Relaxed surfaces of Co14Ni (P42/mnm)

Miller indices refer to the conventional cell with roughly a = 8.5 Å, c = 4.5 Å. A slab's termination, or an adsorbate's site, needn't be the most stable one. Unless it was free, the lattice is the bulk crystal's, which may come from another functional.

A (001) slab (84 Co and 6 Ni atoms, net moment 160.3 μB), relaxed in r2SCAN:
90
Lattice="8.5284 0 0 0 8.5284 0 0 0 27.4822" pbc="T T F"
Co 1.749 1.749 7.107
Co 6.78 6.78 7.107
Ni 0 0 8.115
Co 6.242 0.533 8.163
Co 7.996 2.286 8.163
Co 0.533 6.242 8.163
Co 2.286 7.996 8.163
Co 3.937 1.143 8.298
Co 1.143 3.937 8.298
Co 7.386 4.592 8.298
Co 4.592 7.386 8.298
Co 3.383 3.383 8.4
Co 5.145 5.145 8.4
Co 5.751 2.778 8.983
Co 2.778 5.751 8.983
Co 1.513 1.513 9.28
Co 7.015 7.015 9.28
Co 5.416 0.328 10.351
Co 7.702 0.826 10.441
Co 8.2 3.113 10.351
Co 0.328 5.416 10.351
Co 0.826 7.702 10.441
Co 3.113 8.2 10.351
Co 3.699 2.005 10.453
Co 2.005 3.699 10.453
Ni 4.264 4.264 10.484
Co 6.524 4.83 10.453
Co 4.83 6.524 10.453
Co 5.863 2.665 11.369
Co 2.665 5.863 11.369
Co 1.542 1.542 11.519
Co 6.986 6.986 11.519
Co 6.278 0.564 12.607
Co 3.948 1.136 12.646
Co 7.964 2.251 12.607
Co 1.136 3.948 12.646
Co 7.392 4.581 12.646
Co 0.564 6.278 12.607
Co 4.581 7.392 12.646
Co 2.251 7.964 12.607
Ni 0 0 12.655
Co 3.417 3.417 12.66
Co 5.111 5.111 12.66
Co 5.801 2.727 13.661
Co 2.727 5.801 13.661
Co 1.537 1.537 13.821
Co 6.992 6.992 13.821
Co 5.4 0.317 14.837
Co 7.682 0.847 14.823
Co 8.212 3.128 14.837
Ni 4.264 4.264 14.828
Co 0.317 5.4 14.837
Co 0.847 7.682 14.823
Co 3.128 8.212 14.837
Co 3.7 2.014 14.875
Co 2.014 3.7 14.875
Co 6.515 4.828 14.875
Co 4.828 6.515 14.875
Co 5.806 2.722 15.963
Co 2.722 5.806 15.963
Co 1.599 1.599 16.113
Co 6.929 6.929 16.113
Ni 0 0 16.998
Co 6.269 0.566 17.029
Co 7.963 2.26 17.029
Co 3.438 3.438 17.042
Co 5.09 5.09 17.042
Co 0.566 6.269 17.029
Co 2.26 7.963 17.029
Co 3.936 1.151 17.131
Co 1.151 3.936 17.131
Co 7.377 4.593 17.131
Co 4.593 7.377 17.131
Co 5.777 2.751 18.202
Co 2.751 5.777 18.202
Co 1.487 1.487 18.499
Co 7.042 7.042 18.499
Co 7.647 0.881 19.082
Co 0.881 7.647 19.082
Co 5.407 0.327 19.184
Co 8.201 3.122 19.184
Co 0.327 5.407 19.184
Co 3.122 8.201 19.184
Co 3.731 1.978 19.319
Co 1.978 3.731 19.319
Co 6.55 4.797 19.319
Co 4.797 6.55 19.319
Ni 4.264 4.264 19.367
Co 6.013 2.516 20.375
Co 2.516 6.013 20.375

A (001) slab (84 Co and 6 Ni atoms, net moment 160.3 μB), relaxed in r2SCAN with the first 30 atoms held:
90
Lattice="8.5284 0 0 0 8.5284 0 0 0 26.3556" pbc="T T F"
Co 1.545 1.545 11.494
Co 5.809 2.72 11.505
Co 2.72 5.809 11.505
Co 6.984 6.984 11.494
Ni 0 0 12.62
Co 6.276 0.566 12.62
Co 3.95 1.144 12.62
Co 7.962 2.253 12.62
Co 3.426 3.426 12.62
Co 1.144 3.95 12.62
Co 7.384 4.578 12.62
Co 5.103 5.103 12.62
Co 0.566 6.276 12.62
Co 4.578 7.384 12.62
Co 2.253 7.962 12.62
Co 1.545 1.545 13.747
Co 5.809 2.72 13.735
Co 2.72 5.809 13.735
Co 6.984 6.984 13.747
Co 5.408 0.314 14.862
Co 7.69 0.838 14.862
Co 3.698 2.011 14.862
Co 8.214 3.12 14.862
Co 2.011 3.698 14.862
Ni 4.264 4.264 14.862
Co 6.517 4.83 14.862
Co 0.314 5.408 14.862
Co 4.83 6.517 14.862
Co 0.838 7.69 14.862
Co 3.12 8.214 14.862
Co 1.796 1.796 7.069
Co 5.565 2.964 7.077
Co 2.964 5.565 7.077
Co 6.732 6.732 7.069
Co 6.231 0.57 8.027
Co 7.959 2.297 8.027
Co 0.57 6.231 8.027
Co 2.297 7.959 8.027
Ni 0 0 8.08
Co 3.943 1.165 8.222
Co 1.165 3.943 8.222
Co 7.363 4.586 8.222
Co 4.586 7.363 8.222
Co 3.419 3.419 8.266
Co 5.11 5.11 8.266
Co 1.524 1.524 9.233
Co 5.854 2.674 9.241
Co 2.674 5.854 9.241
Co 7.005 7.005 9.233
Co 5.425 0.318 10.32
Co 8.211 3.104 10.32
Co 0.318 5.425 10.32
Co 3.104 8.211 10.32
Co 7.696 0.832 10.407
Co 3.696 2.009 10.426
Co 2.009 3.696 10.426
Ni 4.264 4.264 10.418
Co 6.52 4.833 10.426
Co 4.833 6.52 10.426
Co 0.832 7.696 10.407
Co 1.593 1.593 16.066
Co 5.774 2.755 16.09
Co 2.755 5.774 16.09
Co 6.936 6.936 16.066
Ni 0 0 16.998
Co 6.279 0.568 17.035
Co 7.96 2.249 17.035
Co 3.418 3.418 17.034
Co 5.111 5.111 17.034
Co 0.568 6.279 17.035
Co 2.249 7.96 17.035
Co 3.948 1.15 17.106
Co 1.15 3.948 17.106
Co 7.378 4.581 17.106
Co 4.581 7.378 17.106
Co 1.478 1.478 18.451
Co 5.892 2.636 18.451
Co 2.636 5.892 18.451
Co 7.051 7.051 18.451
Co 5.4 0.303 19.133
Co 7.663 0.865 19.051
Co 8.225 3.128 19.133
Ni 4.264 4.264 19.141
Co 0.303 5.4 19.133
Co 0.865 7.663 19.051
Co 3.128 8.225 19.133
Co 3.686 1.993 19.237
Co 1.993 3.686 19.237
Co 6.535 4.842 19.237
Co 4.842 6.535 19.237

A (110) slab (56 Co and 4 Ni atoms, net moment 107.7 μB), relaxed in r2SCAN:
60
Lattice="4.4836 0 0 0 12.061 0 0 0 24.9073" pbc="T T F"
Co 0 2.054 7.163
Co 0 10.007 7.163
Co 2.242 1.217 7.416
Co 1.15 6.03 7.427
Co 3.334 6.03 7.427
Co 2.242 10.844 7.416
Co 2.242 3.591 7.464
Co 2.242 8.47 7.464
Co 0 0 8.231
Co 0 4.082 8.17
Co 0 7.979 8.17
Ni 2.242 0 9.386
Co 1.118 2.198 9.42
Co 3.366 2.198 9.42
Co 2.242 4.816 9.439
Co 2.242 7.245 9.439
Co 1.118 9.863 9.42
Co 3.366 9.863 9.42
Ni 0 6.03 9.508
Co 0 0 10.606
Co 0 4.026 10.631
Co 0 8.035 10.631
Co 2.242 1.194 11.399
Co 2.242 3.614 11.442
Co 2.242 8.447 11.442
Co 2.242 10.867 11.399
Co 1.127 6.03 11.656
Co 3.356 6.03 11.656
Co 0 1.979 11.863
Co 0 10.082 11.863
Co 0 4.051 13.044
Co 0 8.01 13.044
Co 1.127 0 13.251
Co 3.356 0 13.251
Co 2.242 2.417 13.465
Co 2.242 4.837 13.508
Co 2.242 7.224 13.508
Co 2.242 9.644 13.465
Co 0 2.004 14.277
Co 0 6.03 14.302
Co 0 10.057 14.277
Ni 0 0 15.399
Co 2.242 1.214 15.468
Co 1.118 3.832 15.487
Co 3.366 3.832 15.487
Ni 2.242 6.03 15.521
Co 1.118 8.229 15.487
Co 3.366 8.229 15.487
Co 2.242 10.847 15.468
Co 0 1.948 16.737
Co 0 6.03 16.677
Co 0 10.113 16.737
Co 2.242 2.439 17.444
Co 2.242 9.622 17.444
Co 1.15 0 17.48
Co 3.334 0 17.48
Co 2.242 4.813 17.492
Co 2.242 7.248 17.492
Co 0 3.976 17.744
Co 0 8.085 17.744

A (100) slab (56 Co and 4 Ni atoms, net moment 107.4 μB), relaxed in r2SCAN with the first 30 atoms held:
60
Lattice="4.4836 0 0 0 8.5284 0 0 0 30.7628" pbc="T T F"
Ni 0 0 11.274
Co 2.242 3.12 11.588
Co 0 2.253 11.84
Co 2.242 0.838 12.113
Co 0 4.578 12.418
Co 1.127 6.984 12.819
Co 3.357 6.984 12.819
Co 2.242 4.83 13.286
Co 0 0.566 13.527
Co 1.115 2.72 13.994
Co 3.368 2.72 13.994
Co 2.242 0.314 14.394
Co 0 5.103 14.7
Co 2.242 6.517 14.972
Co 0 7.384 15.224
Ni 2.242 4.264 15.538
Co 0 1.144 15.852
Co 2.242 2.011 16.104
Co 0 3.426 16.377
Co 2.242 8.214 16.682
Co 1.115 5.809 17.083
Co 3.368 5.809 17.083
Co 0 7.962 17.55
Co 2.242 3.698 17.791
Co 1.127 1.545 18.258
Co 3.357 1.545 18.258
Co 0 3.95 18.659
Co 2.242 7.69 18.964
Co 0 6.276 19.237
Co 2.242 5.408 19.489
Ni 2.242 4.434 7.05
Co 0 1.281 7.539
Co 2.242 2.115 7.594
Co 0 3.628 7.824
Co 2.242 8.31 8.17
Co 1.126 5.86 8.655
Co 3.358 5.86 8.655
Co 0 7.955 8.958
Co 2.242 3.721 9.219
Co 1.131 1.556 9.747
Co 3.353 1.556 9.747
Co 0 3.936 10.126
Co 2.242 7.702 10.395
Co 0 6.285 10.748
Co 2.242 5.414 10.985
Ni 0 8.518 19.834
Co 2.242 3.141 20.113
Co 0 2.244 20.332
Co 2.242 0.835 20.646
Co 0 4.594 20.907
Co 1.129 6.965 21.362
Co 3.354 6.965 21.362
Co 2.242 4.787 21.996
Co 0 0.614 22.114
Co 1.126 2.721 22.372
Co 3.357 2.721 22.372
Co 2.242 0.29 22.87
Co 0 5.161 23.062
Co 2.242 6.539 23.483
Co 0 7.411 23.606

A (101) slab (84 Co and 6 Ni atoms, net moment 161.3 μB), relaxed in r2SCAN with the first 30 atoms held:
90
Lattice="8.5284 0 0 0 9.6352 0 0 0 25.3799" pbc="T T F"
Co 3.426 1.141 10.979
Co 0.838 5.958 10.979
Co 1.545 3.33 11.1
Co 2.72 8.147 11.1
Co 1.144 0.676 11.223
Co 3.12 5.494 11.223
Co 7.384 0.121 11.515
Co 5.408 4.938 11.515
Co 5.809 2.285 11.637
Co 6.984 7.102 11.637
Co 7.69 4.474 11.759
Co 5.103 9.292 11.759
Co 3.698 3.436 12.305
Co 0.566 8.253 12.305
Co 8.214 2.454 12.821
Co 4.578 7.272 12.821
Co 2.011 1.943 13.09
Co 1.545 4.368 13.075
Co 2.253 6.76 13.09
Co 2.72 9.185 13.075
Ni 4.264 1.442 13.353
Ni 0 6.259 13.353
Co 6.517 0.941 13.616
Co 5.809 3.333 13.631
Co 6.276 5.758 13.616
Co 6.984 8.151 13.631
Co 0.314 0.429 13.885
Co 3.95 5.247 13.885
Co 7.962 4.265 14.401
Co 4.83 9.083 14.401
Co 1.494 1.085 7.128
Co 2.77 5.903 7.128
Co 0.8 3.957 7.244
Co 3.464 8.775 7.244
Co 3.099 3.427 7.46
Co 1.165 8.244 7.46
Co 5.843 0.101 7.579
Co 6.949 4.918 7.579
Co 5.409 2.92 7.691
Co 7.383 7.737 7.691
Co 7.692 2.445 8.008
Co 5.1 7.263 8.008
Co 3.754 1.323 8.187
Co 0.51 6.14 8.187
Co 8.171 0.314 8.683
Co 4.621 5.132 8.683
Co 1.54 2.312 9.029
Co 2.724 7.13 9.029
Co 2.242 4.762 9.159
Co 2.023 9.579 9.159
Ni 8.508 4.235 9.456
Ni 4.285 9.052 9.456
Co 5.859 1.269 9.566
Co 6.934 6.086 9.566
Co 6.269 3.695 9.697
Co 6.523 8.513 9.697
Co 3.924 3.155 9.912
Co 0.34 7.973 9.912
Co 7.983 2.165 10.445
Co 4.81 6.982 10.445
Co 3.432 3.181 14.902
Co 0.832 7.998 14.902
Co 2.742 0.634 15.116
Co 1.523 5.452 15.116
Co 1.169 2.766 15.236
Co 3.096 7.584 15.236
Co 7.394 2.184 15.512
Co 5.399 7.001 15.512
Co 5.837 4.369 15.646
Co 6.955 9.187 15.646
Co 5.118 1.733 15.738
Co 7.674 6.551 15.738
Co 0.602 0.59 16.209
Co 3.662 5.408 16.209
Co 8.266 4.451 16.698
Co 4.527 9.269 16.698
Co 2.695 1.731 17.106
Co 2.004 4.067 17.141
Co 1.569 6.549 17.106
Co 2.261 8.885 17.141
Ni 4.302 3.478 17.297
Ni 8.491 8.296 17.297
Co 7.016 0.758 17.581
Co 0.346 2.353 17.591
Co 6.574 3.153 17.641
Co 5.777 5.575 17.581
Co 3.918 7.171 17.591
Co 6.218 7.97 17.641
Co 4.903 1.359 18.14
Co 7.89 6.177 18.14

A (210) slab (84 Co and 6 Ni atoms, net moment 161.4 μB), relaxed in r2SCAN with the first 35 atoms held:
90
Lattice="4.4836 0 0 0 19.0701 0 0 0 26.3459" pbc="T T F"
Co 2.242 4.939 10.968
Co 2.242 11.297 10.987
Co 2.242 17.664 10.954
Co 0 1.546 11.095
Co 0 9.91 11.375
Co 0 18.278 11.618
Co 2.242 0.883 11.708
Co 1.115 7.463 11.81
Co 3.368 7.463 11.81
Co 2.242 13.58 11.757
Co 1.127 15.947 12.335
Co 3.357 15.947 12.335
Co 0 5.328 12.355
Ni 2.242 9.535 12.5
Co 0 13.742 12.645
Co 1.127 3.123 12.666
Co 3.357 3.123 12.666
Co 2.242 5.49 13.244
Co 1.115 11.607 13.191
Co 3.368 11.607 13.191
Co 2.242 18.187 13.293
Co 0 0.792 13.383
Co 0 9.16 13.625
Co 0 17.524 13.906
Co 2.242 1.406 14.046
Co 2.242 7.773 14.014
Co 2.242 14.131 14.032
Co 0 6.885 14.177
Ni 0 15.256 14.407
Co 0 4.557 14.638
Co 2.242 3.669 14.801
Co 2.242 10.036 14.768
Co 2.242 16.381 14.782
Co 0 12.988 14.909
Co 0 2.282 15.19
Co 0 0.746 7.197
Co 2.242 19.002 7.21
Co 0 17.589 7.765
Co 2.242 2.106 7.948
Co 1.101 15.113 8.212
Co 3.383 15.113 8.212
Co 0 12.925 8.531
Ni 2.242 17.148 8.585
Co 1.153 4.448 8.688
Co 3.331 4.448 8.688
Co 0 2.354 8.79
Co 1.105 10.766 9.028
Co 3.379 10.766 9.028
Co 2.242 13.08 9.288
Co 1.121 0.178 9.375
Co 3.363 0.178 9.375
Co 2.242 6.761 9.487
Co 0 8.405 9.62
Co 0 16.755 9.904
Co 0 6.107 10.02
Co 2.242 2.673 10.215
Co 2.242 9.006 10.162
Co 2.242 15.398 10.243
Co 0 14.46 10.368
Ni 0 3.805 10.643
Co 0 12.182 10.81
Co 0 10.657 15.483
Co 2.242 5.94 15.558
Co 2.242 12.344 15.555
Co 1.12 18.863 15.628
Co 3.363 18.863 15.628
Co 1.119 8.337 16.175
Co 3.364 8.337 16.175
Co 0 16.707 16.234
Ni 2.242 1.87 16.321
Co 1.143 14.565 16.425
Co 3.341 14.565 16.425
Co 0 6.16 16.494
Co 1.117 3.966 16.99
Co 3.367 3.966 16.99
Co 2.242 10.629 17.115
Co 2.242 16.877 17.067
Co 0 12.335 17.186
Co 0 1.476 17.432
Co 0 9.976 17.735
Co 2.242 0.066 17.804
Co 2.242 6.374 17.819
Co 2.242 12.894 17.82
Co 0 18.283 17.835
Ni 0 7.663 18.304
Co 2.242 8.655 18.28
Co 2.242 2.35 18.552
Co 0 5.345 18.69
Co 0 3.106 19.076
Co 2.242 4.53 19.183

A (111) slab (84 Co and 6 Ni atoms, net moment 162.6 μB), relaxed in r2SCAN with the first 32 atoms held:
90
Lattice="9.6352 0 0 2.0864 9.4066 0 0 0 24.415" pbc="T T F"
Co 7.744 6.214 10.209
Ni 9.635 7.732 10.608
Co 11.527 9.25 11.007
Co 2.23 0.26 11.218
Co 0.737 2.121 11.218
Co 8.87 4.004 11.223
Co 5.83 7.792 11.223
Co 7.048 0.479 11.32
Co 4.516 3.624 11.316
Co 1.994 6.777 11.32
Co 4.623 0.909 11.503
Co 1.888 4.316 11.503
Co 6.706 5.381 11.999
Co 6.536 2.701 12.057
Co 4.052 5.796 12.057
Ni 2.731 2.192 12.407
Co 9.334 5.97 12.407
Co 7.85 7.82 12.407
Co 8.561 1.682 12.757
Co 3.496 7.994 12.757
Co 10.478 8.409 12.815
Co 3.574 0.067 13.311
Co 0.84 3.475 13.311
Co 0.946 0.759 13.499
Co 8.05 3.904 13.495
Co 5.555 7.013 13.495
Co 6.228 0.379 13.591
Co 4.725 2.263 13.596
Co 3.232 4.123 13.596
Co 1.719 5.998 13.591
Co 5.657 4.54 13.807
Ni 7.549 6.058 14.206
Ni 11.566 9.282 7.154
Co 1.903 1.527 7.356
Co 4.238 1.795 7.723
Co 2.67 3.748 7.723
Co 9.147 2.118 7.78
Co 10.84 5.548 7.812
Co 4.048 8.472 7.78
Co 7.764 9.381 7.812
Co 6.859 2.639 7.902
Co 4.062 6.125 7.902
Co 6.544 5.252 7.996
Co 8.829 7.085 8.296
Co 8.62 4.435 8.502
Co 6.197 7.455 8.502
Ni 4.785 3.84 8.647
Co 7.763 0.048 8.86
Co 1.728 7.569 8.86
Co 3.434 0.195 9.197
Co 0.845 0.678 9.189
Co 0.934 3.31 9.197
Co 5.664 1.749 9.648
Co 2.934 5.151 9.648
Co 3.026 2.428 9.886
Co 8.297 2.04 9.989
Co 6.77 3.899 9.998
Co 10.115 5.58 9.952
Co 5.273 5.765 9.998
Co 3.788 7.658 9.989
Co 7.638 8.666 9.952
Co 9.433 7.57 14.678
Co 8.321 0.479 14.804
Co 6.796 2.34 14.848
Co 3.756 6.128 14.848
Co 2.269 8.02 14.804
Co 2.424 1.945 14.91
Co 9.552 5.115 14.861
Co 7.062 8.218 14.861
Co 9.437 2.62 15.151
Co 4.601 8.646 15.151
Co 4.507 1.1 15.669
Co 4.686 3.76 15.67
Co 2.05 4.162 15.669
Co 7.327 4.324 15.941
Co 5.808 6.216 15.941
Ni 0.652 0.523 16.154
Co 11.031 6.314 16.302
Co 8.553 9.402 16.302
Co 8.337 6.69 16.526
Co 10.621 8.523 16.801
Co 8.211 1.754 16.886
Co 3.49 7.636 16.886
Co 9.406 4.429 16.996
Co 6.361 8.224 16.996
Co 2.732 0.519 17.12
Co 5.911 2.356 17.055
Co 1.098 2.555 17.12
Co 3.58 5.261 17.055
Co 3.409 2.735 17.247
